Relaxed crystal structures

Mg3HgTe4 (P-43m), relaxed in r2SCANh:
{"group": "P-43m", "cell": {"a": 6.48}, "sites": [["Mg", "3c", 0, 0.5, 0.5], ["Hg", "1a", 0, 0, 0], ["Te", "4e", 0.2533, 0.2533, 0.2533]]}
